Relaxed surfaces of ZnNi4Ge2Ga6 (R-3m)

Miller indices refer to the conventional cell with roughly a = 8.1 Å, c = 10.0 Å. A slab's termination, or an adsorbate's site, needn't be the most stable one. Unless it was free, the lattice is the bulk crystal's, which may come from another functional.

A (01-12) slab (36 Ga, 12 Ge, 24 Ni and 6 Zn atoms), relaxed in r2SCAN with the first 38 atoms held:
78
Lattice="8.0792 0 0 0 11.4442 0 0 0 26.139" pbc="T T F"
Ga 4.04 1.495 11.044
Ge 4.04 4.239 11.043
Ga 4.04 7.217 11.044
Ge 4.04 9.961 11.043
Ni 2.02 0.009 11.13
Ni 6.059 0.009 11.13
Ni 2.02 5.731 11.13
Ni 6.059 5.731 11.13
Ge 0 1.502 11.218
Ga 0 4.245 11.217
Ge 0 7.224 11.218
Ga 0 9.967 11.217
Zn 4.04 0.018 13.156
Ga 1.937 1.51 13.16
Ga 6.142 1.51 13.16
Ni 0 2.879 13.156
Ni 4.04 2.879 13.156
Ga 1.937 4.249 13.153
Ga 6.142 4.249 13.153
Zn 4.04 5.74 13.156
Ga 1.937 7.232 13.16
Ga 6.142 7.232 13.16
Ni 0 8.602 13.156
Ni 4.04 8.602 13.156
Ga 1.937 9.971 13.153
Ga 6.142 9.971 13.153
Ga 0 1.514 15.096
Ge 0 4.257 15.095
Ga 0 7.236 15.096
Ge 0 9.979 15.095
Ni 2.02 0.028 15.183
Ni 6.059 0.028 15.183
Ni 2.02 5.75 15.183
Ni 6.059 5.75 15.183
Ge 4.04 1.52 15.27
Ga 4.04 4.264 15.269
Ge 4.04 7.242 15.27
Ga 4.04 9.986 15.269
Ge 4.04 7.202 7.122
Ge 4.04 1.279 7.222
Ga 0 7.205 7.202
Ge 0 10.006 7.155
Ga 4.04 10.033 7.245
Ni 2.068 5.895 7.263
Ni 6.011 5.895 7.263
Ni 2.043 11.351 7.265
Ni 6.036 11.351 7.265
Zn 0 4.549 7.426
Ga 4.04 4.499 7.353
Zn 0 1.219 7.5
Ga 2.04 1.453 9.135
Ga 6.039 1.453 9.135
Ni 4.04 2.859 9.068
Ga 1.984 4.299 9.124
Ga 6.095 4.299 9.124
Ni 4.04 8.582 9.113
Ni 0 2.871 9.224
Ga 2.022 7.208 9.196
Ga 6.058 7.208 9.196
Ni 0 8.581 9.232
Ga 1.958 9.995 9.182
Ga 6.121 9.995 9.182
Ni 0 8.531 17.102
Ga 1.998 9.917 17.132
Ga 6.081 9.917 17.132
Ga 1.831 1.626 17.153
Ga 6.248 1.626 17.153
Ni 0 3.218 17.157
Ni 4.04 2.644 17.292
Ga 2.275 4.39 17.304
Ga 5.804 4.39 17.304
Ga 2.05 7.192 17.255
Ga 6.03 7.192 17.255
Ni 4.04 8.593 17.299
Zn 0 5.703 17.667
Zn 0 11.331 17.903
Ga 4.04 0.127 17.978
Ge 4.04 6.423 18.75

A (01-12) slab (18 Ga, 6 Ge, 12 Ni and 3 Zn atoms), relaxed in r2SCAN with the first 13 atoms held:
39
Lattice="5.7221 0 0 0 8.0792 0 0 0 24.2026" pbc="T T F"
Ge 1.484 4.04 11.043
Ga 4.227 4.04 11.044
Ni 5.713 2.02 11.13
Ni 5.713 6.059 11.13
Ga 1.477 0 11.217
Ge 4.22 0 11.218
Ni 2.843 0 13.156
Ga 1.473 1.937 13.153
Ga 4.212 1.937 13.16
Ni 2.843 4.04 13.156
Zn 5.704 4.04 13.156
Ga 1.473 6.142 13.153
Ga 4.212 6.142 13.16
Ge 1.467 0 6.874
Ga 4.07 0 6.92
Ge 4.325 4.04 7.033
Ni 5.708 1.926 7.234
Ni 5.708 6.153 7.234
Ga 1.215 4.04 7.288
Zn 5.669 0 9.049
Ga 1.547 2.016 9.085
Ga 4.23 2.149 9.094
Ni 2.825 4.04 9.053
Ga 4.23 5.93 9.094
Ga 1.547 6.064 9.085
Ni 2.927 0 9.214
Ge 1.362 0 15.122
Ga 4.284 0 15.15
Ni 5.694 2.088 15.089
Ni 5.694 5.992 15.089
Ga 1.484 4.04 15.305
Ge 4.225 4.04 15.333
Ni 2.757 0 17.069
Ga 4.223 2.007 17.16
Ga 1.431 2.086 17.166
Ni 2.869 4.04 17.22
Ga 1.431 5.994 17.166
Ga 4.223 6.072 17.16
Zn 0.039 0 17.854

A (02-21) slab (24 Ga, 8 Ge, 16 Ni and 4 Zn atoms), relaxed in r2SCAN with the first 17 atoms held:
52
Lattice="8.0792 0 0 -4.0396 7.0268 0 0 0 27.0456" pbc="T T F"
Ga 4.04 7.015 11.735
Ge 4.04 0.094 11.873
Ga 2.102 3.454 11.87
Ga 5.977 3.454 11.87
Ni 0 2.337 12.663
Ni 4.04 2.337 12.663
Ni -2.02 5.851 12.663
Ni 2.02 5.851 12.663
Ga 2.102 1.221 13.455
Ga 5.977 1.221 13.455
Ge 4.04 4.581 13.452
Ga 0 4.687 13.59
Zn 0 0 14.313
Ga 4.04 2.34 15.035
Ge 0 2.446 15.173
Ga -1.937 5.806 15.17
Ga 1.937 5.806 15.17
Ga 0 2.263 7.327
Zn 4.04 2.368 7.742
Ga 0 4.711 8.334
Ga 2.069 1.084 8.607
Ga 6.01 1.084 8.607
Ge 4.04 4.691 8.615
Ni 0 0.015 9.217
Ni -1.99 3.472 9.42
Ni 1.99 3.472 9.42
Ni 0 6.914 9.436
Ga -2.152 5.864 10.094
Ga 2.152 5.864 10.094
Ge 0 2.213 10.194
Ga 4.04 2.332 10.311
Zn 0 4.696 10.972
Ni 1.961 1.147 15.881
Ni 6.118 1.147 15.881
Ni 4.04 4.743 15.908
Ni 0 4.686 15.992
Ge 4.04 0.045 16.625
Ga 2.071 3.486 16.66
Ga 6.009 3.486 16.66
Ga -4.04 7.026 16.921
Ga 1.981 1.22 18.409
Ga 6.098 1.22 18.409
Ga 0 4.653 18.401
Ge 4.04 4.707 18.495
Ni 0 7.018 18.975
Ni -2.002 3.544 19.057
Ni 2.002 3.544 19.057
Ni 0 0.035 19.253
Zn 4.04 2.318 19.531
Ga -1.974 5.886 19.677
Ga 1.974 5.886 19.677
Ge 0 2.394 19.854

A (0001) slab (48 Ga, 16 Ge, 32 Ni and 8 Zn atoms), relaxed in r2SCAN with the first 34 atoms held:
104
Lattice="8.0792 0 0 0 13.9936 0 0 0 27.237" pbc="T T F"
Ni 0 0 11.961
Ni 4.04 0 11.961
Ni 2.02 3.498 11.961
Ni 6.059 3.498 11.961
Ni 0 6.997 11.961
Ni 4.04 6.997 11.961
Ni 2.02 10.495 11.961
Ni 6.059 10.495 11.961
Ga 1.937 1.119 12.752
Ga 6.142 1.119 12.752
Ga 4.04 4.76 12.752
Ga 2.102 8.115 12.752
Ga 5.977 8.115 12.752
Ga 0 11.757 12.752
Ge 0 4.665 12.897
Ge 4.04 11.661 12.897
Zn 4.04 2.332 13.619
Zn 0 9.329 13.619
Ge 0 0 14.34
Ge 4.04 6.997 14.34
Ga 1.937 3.546 14.485
Ga 6.142 3.546 14.485
Ga 0 6.902 14.485
Ga 2.102 10.543 14.485
Ga 5.977 10.543 14.485
Ga 4.04 13.898 14.485
Ni 2.02 1.166 15.276
Ni 6.059 1.166 15.276
Ni 0 4.665 15.276
Ni 4.04 4.665 15.276
Ni 2.02 8.163 15.276
Ni 6.059 8.163 15.276
Ni 0 11.661 15.276
Ni 4.04 11.661 15.276
Zn 0 0.006 7.077
Ge 0 4.628 7.726
Ge 4.04 11.662 7.725
Ga 2.1 1.168 7.836
Ga 5.979 1.168 7.836
Ga 0 11.61 7.847
Ga 4.04 4.677 8.116
Ga 2.065 8.133 8.103
Ga 6.015 8.133 8.103
Ni 0 2.227 8.625
Ni 4.04 2.324 8.58
Ni 0 9.316 8.56
Ni 2.011 12.836 8.674
Ni 6.069 12.836 8.674
Ni 1.967 5.773 8.818
Ni 6.112 5.773 8.818
Ni 4.04 9.396 8.814
Ga 4.04 0.055 9.333
Ga 2.031 3.381 9.33
Ga 6.048 3.381 9.33
Ga 1.915 10.498 9.344
Ga 6.164 10.498 9.344
Ga 0 7.084 9.387
Ge 4.04 6.984 9.461
Ge 0 13.957 9.619
Zn 0 4.692 10.32
Zn 4.04 11.63 10.315
Ge 4.04 2.333 10.966
Ge 0 9.329 10.964
Ga 0 2.227 11.128
Ga 2.105 5.878 11.239
Ga 5.975 5.878 11.239
Ga 4.04 9.226 11.234
Ga 1.941 12.879 11.161
Ga 6.138 12.879 11.161
Ga 0 2.435 16.003
Ga 1.935 5.784 15.998
Ga 6.144 5.784 15.998
Ga 4.04 9.434 16.109
Ga 2.099 12.776 16.076
Ga 5.98 12.776 16.076
Ge 4.04 2.332 16.273
Ge 0 9.329 16.271
Zn 0 0.031 16.922
Zn 4.04 6.969 16.917
Ge 4.04 11.698 17.618
Ge 0 4.677 17.776
Ga 2.125 1.163 17.893
Ga 5.955 1.163 17.893
Ga 4.04 4.577 17.85
Ga 2.008 8.28 17.907
Ga 6.071 8.28 17.907
Ga 0 11.606 17.904
Ni 0 2.265 18.423
Ni 2.072 5.889 18.419
Ni 6.007 5.889 18.419
Ni 4.04 9.435 18.612
Ni 2.029 12.819 18.563
Ni 6.05 12.819 18.563
Ni 4.04 2.345 18.677
Ni 0 9.337 18.657
Ga 1.975 3.529 19.134
Ga 6.104 3.529 19.134
Ga 0 6.984 19.121
Ga 4.04 0.051 19.39
Ga 1.94 10.493 19.401
Ga 6.14 10.493 19.401
Ge 0 -0.001 19.512
Ge 4.04 7.033 19.511
Zn 4.04 11.656 20.16

A (11-20) slab (36 Ga, 12 Ge, 24 Ni and 6 Zn atoms), relaxed in r2SCAN with the first 38 atoms held:
78
Lattice="8.1052 0 0 -0.0519 11.4441 0 0 0 26.0988" pbc="T T F"
Ga 4.042 1.491 11.03
Ga 4.037 4.231 11.03
Ga 4.016 7.213 11.03
Ga 4.011 9.953 11.03
Ni 2.026 0 11.112
Ni 6.079 0 11.112
Ni 2 5.722 11.112
Ni 6.053 5.722 11.112
Ga 8.095 1.491 11.195
Ga -0.016 4.231 11.195
Ga 8.069 7.213 11.195
Ga -0.042 9.953 11.195
Zn 4.053 0 13.132
Ge 1.932 1.492 13.132
Ga 6.159 1.486 13.132
Ni -0.013 2.861 13.132
Ni 4.04 2.861 13.132
Ga 1.921 4.236 13.132
Ge 6.147 4.23 13.132
Zn 4.027 5.722 13.132
Ge 1.906 7.214 13.132
Ga 6.133 7.208 13.132
Ni -0.039 8.583 13.132
Ni 4.014 8.583 13.132
Ga 1.895 9.958 13.132
Ge 6.121 9.952 13.132
Ga 8.095 1.491 15.069
Ga -0.016 4.231 15.069
Ga 8.069 7.213 15.069
Ga -0.042 9.953 15.069
Ni 2.026 0 15.152
Ni 6.079 0 15.152
Ga 4.042 1.491 15.234
Ga 4.037 4.231 15.234
Ni 2 5.722 15.152
Ni 6.053 5.722 15.152
Ga 4.016 7.213 15.234
Ga 4.011 9.953 15.234
Ga 4.028 1.325 7.242
Ga 4.049 4.348 7.222
Ga 4.002 7.047 7.242
Ga 4.024 10.07 7.222
Zn 0.019 1.325 7.318
Ga 8.066 4.397 7.273
Ni 2.024 5.656 7.301
Ni 6.028 5.707 7.309
Zn -0.007 7.047 7.318
Ga 8.04 10.119 7.273
Ni 1.998 11.378 7.301
Ni 6.002 11.429 7.309
Ge 6.085 1.461 9.15
Ni 4.034 2.853 9.076
Ge 6.059 7.183 9.15
Ni 4.008 8.575 9.076
Ga 1.993 1.455 9.155
Ni -0.012 2.88 9.16
Ge 2.003 4.249 9.176
Ga 6.068 4.247 9.186
Ga 1.967 7.178 9.155
Ni -0.038 8.602 9.16
Ge 1.977 9.971 9.176
Ga 6.042 9.969 9.186
Ga 1.892 1.491 17.116
Ge 6.172 1.518 17.109
Ni 8.073 2.998 17.14
Ge 2.058 4.228 17.131
Ga 5.97 4.256 17.139
Ga 1.866 7.213 17.116
Ge 6.146 7.24 17.109
Ni 8.047 8.72 17.14
Ge 2.032 9.95 17.131
Ga 5.944 9.978 17.139
Ni 4.025 2.7 17.251
Ni 3.999 8.422 17.251
Zn 8.057 5.572 17.902
Zn 8.031 11.294 17.902
Ga 4.032 0.219 18.16
Ga 4.006 5.941 18.16

A (01-15) slab (36 Ga, 12 Ge, 24 Ni and 6 Zn atoms), relaxed in r2SCAN with the first 30 atoms held:
78
Lattice="8.0792 0 0 4.0396 12.1232 0 0 0 25.3702" pbc="T T F"
Ga 4.04 3.435 10.729
Ga 5.977 9.472 10.816
Ga 10.182 9.472 10.816
Ge 8.079 3.384 10.895
Ni 4.04 10.764 11.27
Ni 8.079 10.764 11.27
Ge 4.04 6.021 11.645
Ga 5.977 12.056 11.725
Ga 10.182 12.056 11.725
Ga 8.079 5.97 11.811
Zn 4.04 1.337 12.226
Ni 6.059 7.399 12.226
Ni 10.099 7.399 12.226
Ga 4.04 8.828 12.642
Ga 1.937 2.742 12.728
Ga 6.142 2.742 12.728
Ge 8.079 8.777 12.808
Ni 4.04 4.034 13.183
Ni 8.079 4.034 13.183
Ga 1.937 5.326 13.637
Ga 6.142 5.326 13.637
Ge 4.04 11.414 13.558
Ga 8.079 11.362 13.724
Ni 2.02 0.669 14.139
Ni 6.059 0.669 14.139
Zn 4.04 6.73 14.139
Ga 8.079 2.098 14.555
Ga 6.142 8.135 14.641
Ga 10.017 8.135 14.641
Ge 4.04 2.046 14.721
Ge 4.038 3.61 7.139
Ga 6.009 10.982 7.301
Ga 10.147 10.983 7.305
Ni 4.038 0.143 7.475
Ni 8.078 0.263 7.719
Zn 8.079 2.907 7.823
Ge 8.079 7.337 7.8
Ga 2.129 1.507 7.917
Ga 5.947 1.51 7.914
Ga 4.04 7.524 8.195
Ni 6.101 8.773 8.516
Ni 10.057 8.772 8.515
Ga 8.078 10.155 8.66
Ge 4.039 10.146 8.847
Ga 2.042 3.997 8.909
Ga 6.039 3.997 8.906
Ni 4.04 5.257 9.11
Ni 8.079 5.223 9.313
Ge 4.041 0.593 9.745
Ga 6.029 6.569 9.674
Ga 10.128 6.569 9.678
Ga 8.082 0.751 10.025
Zn 8.079 8.085 10.285
Ni 2.079 1.989 10.442
Ni 6.002 1.989 10.441
Ni 4.038 9.363 14.958
Ni 8.079 9.446 15.143
Ge 8.079 4.761 15.396
Ga 6.024 10.744 15.449
Ga 10.128 10.745 15.449
Ga 4.041 4.676 15.704
Ni 6.05 6.11 16.014
Ni 10.105 6.11 16.019
Ga 1.969 1.381 16.524
Ga 6.113 1.382 16.523
Ga 8.074 7.495 16.589
Ge 4.037 7.406 16.753
Ni 8.081 2.837 16.892
Ni 4.042 2.666 16.989
Ga 2.088 3.996 17.373
Ga 5.993 3.998 17.367
Ga 4.041 10.007 17.351
Ge 8.084 10.032 17.506
Ni 6.097 11.31 17.694
Ni 10.066 11.313 17.696
Zn 8.081 0.49 17.891
Zn 8.083 5.355 17.875
Ga 4.039 0.528 18.01

A (01-11) slab (36 Ga, 12 Ge, 24 Ni and 6 Zn atoms), relaxed in r2SCAN with the first 30 atoms held:
78
Lattice="8.0792 0 0 -4.0396 12.1579 0 0 0 25.3453" pbc="T T F"
Ge 0 6.011 10.726
Ga -2.102 12.119 10.805
Ga 2.102 12.119 10.805
Ga 4.04 6.075 10.888
Ni 0 10.829 11.265
Ni 4.04 10.829 11.265
Ga 0 3.425 11.641
Ga -2.102 9.539 11.724
Ga 2.102 9.539 11.724
Ge 4.04 3.489 11.803
Ni 2.02 2.052 12.218
Ni 6.059 2.052 12.218
Zn 0 8.131 12.218
Ge 0 0.616 12.633
Ga -2.102 6.724 12.712
Ga 2.102 6.724 12.712
Ga 4.04 0.68 12.795
Ni 0 5.434 13.172
Ni 4.04 5.434 13.172
Ga 4.04 10.188 13.549
Ga 2.102 4.144 13.632
Ga 5.977 4.144 13.632
Ge 0 10.252 13.711
Zn 0 2.736 14.126
Ni -2.02 8.815 14.126
Ni 2.02 8.815 14.126
Ge 4.04 7.379 14.541
Ga 2.102 1.329 14.619
Ga 5.977 1.329 14.619
Ga 0 7.443 14.702
Ga -2.054 10.621 7.281
Ga 2.055 10.621 7.279
Ni 0.001 9.131 7.487
Ga 0.002 6.38 7.622
Ga 4.046 2.081 7.732
Zn 4.04 6.481 7.675
Ni 4.04 9.3 7.71
Ge 0 1.927 7.964
Ga -2.053 8.021 7.954
Ga 2.055 8.021 7.956
Ni 5.997 0.648 8.488
Ni 2.085 0.651 8.489
Ge 0.001 11.37 8.674
Ga 4.039 11.505 8.855
Ga 2.133 5.36 8.967
Ga 5.949 5.36 8.961
Ni 0.001 4.252 9.066
Ni 4.041 3.976 9.393
Ga 1.843 2.784 9.731
Ga 6.234 2.783 9.728
Ga 0.005 8.897 9.784
Ge 4.041 8.751 9.996
Zn 4.039 1.399 10.269
Ni -1.962 7.439 10.397
Ni 1.965 7.437 10.398
Ni -0.001 0.092 14.934
Ni 4.039 0.029 15.102
Ga 4.043 4.68 15.375
Ga -2.107 10.871 15.463
Ga 2.103 10.87 15.464
Ge 0 4.821 15.729
Ni 1.96 3.357 16.007
Ni 6.119 3.357 16.01
Ge 4.037 2.032 16.518
Ga -2.009 8.116 16.497
Ga 2.009 8.117 16.5
Ga -0.004 1.949 16.774
Ni 4.039 6.663 16.84
Ni -0.001 6.852 17.02
Ga 6.114 5.495 17.348
Ga 1.964 5.496 17.351
Ga 0 11.498 17.36
Ge 4.039 11.553 17.402
Ni -2.005 10.238 17.715
Ni 2.005 10.24 17.717
Zn 4.04 4.158 17.85
Zn 4.039 8.91 17.856
Ge 0.001 8.957 18.171

A (12-32) slab (30 Ga, 10 Ge, 20 Ni and 5 Zn atoms), relaxed in r2SCAN with the first 20 atoms held:
65
Lattice="8.1052 0 0 0.026 9.9003 0 0 0 25.5584" pbc="T T F"
Ga 4.068 0.864 11.564
Ga 0.016 0.73 11.66
Zn 0.026 3.307 11.662
Ga 0.036 5.885 11.664
Ni 0.039 8.257 11.662
Ni 4.092 8.257 11.662
Ga 4.089 5.75 11.759
Ni 2.052 1.659 12.829
Ni 6.105 1.659 12.829
Ge 1.984 9.048 12.779
Ga 6.21 9.052 12.783
Ge 2.147 4.17 12.879
Ga 6.025 4.166 12.875
Ga 0.042 7.468 13.899
Zn 4.079 0.011 13.996
Ga 4.089 2.588 13.998
Ni 0.039 4.961 13.996
Ni 4.092 4.961 13.996
Ga 4.094 7.333 13.994
Ga 0.036 2.454 14.094
Zn 0.065 9.644 6.825
Ga 0.191 2.336 6.963
Ni 7.947 4.707 7.092
Ga 5.756 3.212 7.246
Ga 8.086 7.174 7.186
Ni 4.046 4.827 7.404
Zn 4.039 7.251 7.607
Ge 1.95 5.726 8.022
Ga 6.174 0.78 8.167
Ge 2.022 0.851 8.219
Ga 6.082 5.809 8.195
Ni 1.92 8.3 8.228
Ni 6.176 8.263 8.309
Ni 4.134 1.767 9.024
Ga 0.067 4.21 9.279
Ga 4.071 9.176 9.289
Ni 0.035 1.766 9.533
Ga 0.043 9.144 9.472
Ga 4.059 4.152 9.596
Ga 2.224 2.4 10.417
Ge 5.971 2.375 10.452
Ga 2.093 7.37 10.464
Ge 6.096 7.377 10.547
Ni 2.003 4.915 10.567
Ni 6.164 4.887 10.569
Ge 6.134 5.831 15.032
Ga 1.916 0.928 15.119
Ga 2.049 5.866 15.054
Ni 6.069 8.304 15.115
Ni 2.149 8.355 15.078
Ge 6.264 0.826 15.27
Ni 4.049 1.526 16.206
Ga 0.096 4.039 16.305
Ga 4.088 4.195 16.333
Ga 8.122 8.881 16.297
Ni 0.101 1.562 16.467
Ga 4.138 9.057 16.662
Ga 6.033 2.586 17.189
Ni 6.19 4.953 17.211
Ni 2.024 5.047 17.28
Ge 2.186 2.66 17.376
Ga 5.756 7.258 17.392
Ge 2.241 7.401 17.386
Zn 8.075 6.346 17.801
Ga 1.808 0.159 17.896

A (10-14) slab (30 Ga, 10 Ge, 20 Ni and 5 Zn atoms), relaxed in r2SCAN with the first 19 atoms held:
65
Lattice="8.0792 0 0 0 9.9003 0 0 0 25.6914" pbc="T T F"
Ga 2.102 0.854 11.623
Ga 5.977 0.854 11.623
Ga 1.937 5.74 11.727
Ga 6.142 5.74 11.727
Ni 2.02 8.247 11.675
Ni 6.059 8.247 11.675
Ge 4.04 2.439 12.744
Zn 0 0 12.846
Ga 0 2.578 12.85
Ni 0 4.95 12.846
Ni 4.04 4.95 12.846
Ga 0 7.323 12.842
Ge 4.04 7.461 12.947
Ni 2.02 1.654 14.017
Ni 6.059 1.654 14.017
Ga 1.937 4.161 13.965
Ga 6.142 4.161 13.965
Ga 2.102 9.047 14.069
Ga 5.977 9.047 14.069
Ni 1.954 1.716 7.44
Ga 5.919 9.191 7.436
Ga 2.055 9.238 7.465
Zn 0.189 3.457 7.801
Ge 4.067 0.868 8.091
Ge 4.101 5.697 8.11
Ga 0.004 5.909 8.115
Ni 8.008 8.371 8.107
Ga 7.961 0.889 8.162
Ni 4.01 8.132 8.413
Ga 1.841 7.351 9.241
Ga 6.109 2.416 9.313
Ni 6.2 4.808 9.283
Ga 6.163 7.266 9.268
Ni 2.028 4.939 9.369
Ga 2.014 2.545 9.598
Ni 4.085 1.712 10.439
Ga 4.133 4.089 10.42
Ge 8.068 8.996 10.38
Zn 3.982 6.683 10.535
Ga 4.025 9.265 10.507
Ge 0.016 4.094 10.583
Ni 8.07 1.538 10.657
Ni 8.07 8.362 15.034
Ge 0.016 5.806 15.108
Ga 4.025 0.635 15.184
Zn 3.982 3.218 15.157
Ge 8.068 0.904 15.311
Ga 4.133 5.811 15.271
Ni 4.085 8.189 15.252
Ga 2.014 7.355 16.093
Ni 2.028 4.961 16.322
Ga 6.163 2.635 16.423
Ni 6.2 5.092 16.409
Ga 6.109 7.485 16.378
Ga 1.841 2.549 16.45
Ni 4.01 1.768 17.279
Ga 7.961 9.011 17.53
Ni 8.008 1.529 17.584
Ga 0.004 3.991 17.576
Ge 4.101 4.203 17.581
Ge 4.067 9.032 17.6
Zn 0.189 6.444 17.89
Ga 2.055 0.663 18.226
Ga 5.919 0.71 18.255
Ni 1.954 8.184 18.251
